Relaxed surfaces of CuAgAu2 (P4/mmm)

Miller indices refer to the conventional cell with roughly a = 2.9 Å, c = 7.6 Å. A slab's termination, or an adsorbate's site, needn't be the most stable one. Unless it was free, the lattice is the bulk crystal's, which may come from another functional.

A (102) slab with OH added as an adsorbate (Ag8Au16Cu8HO), relaxed in RPBE with the first 16 atoms held:
34
Lattice="5.8877 0 0 0 9.8062 0 0 0 21.6832" pbc="T T F"
Au 1.472 0.57 5.961
Au 4.416 0.57 5.961
Ag 0 3.172 6.008
Ag 2.944 3.172 6.008
Au 1.472 5.793 6.136
Au 4.416 5.793 6.136
Cu 0 8.06 6.158
Cu 2.944 8.06 6.158
Ag 0 1.392 8.391
Ag 2.944 1.392 8.391
Cu 0 6.289 8.403
Cu 2.944 6.289 8.403
Au 1.472 8.599 8.374
Au 4.416 8.599 8.374
Au 1.472 3.991 8.516
Au 4.416 3.991 8.516
Cu 0.007 4.521 10.741
Cu 2.937 4.521 10.741
Au 1.472 6.837 10.685
Au 4.416 6.805 10.657
Au 1.472 2.198 10.763
Au 4.416 2.185 10.833
Ag 2.96 9.4 10.808
Ag 5.872 9.4 10.808
Cu 0.065 2.785 13.011
Cu 2.879 2.785 13.011
Au 1.472 4.993 13.03
Au 4.416 4.957 12.998
Au 1.472 0.461 13.141
Ag 0.069 7.529 13.165
Ag 2.874 7.529 13.165
Au 4.416 0.668 13.291
O 4.416 8.53 14.575
H 4.416 8.547 15.547
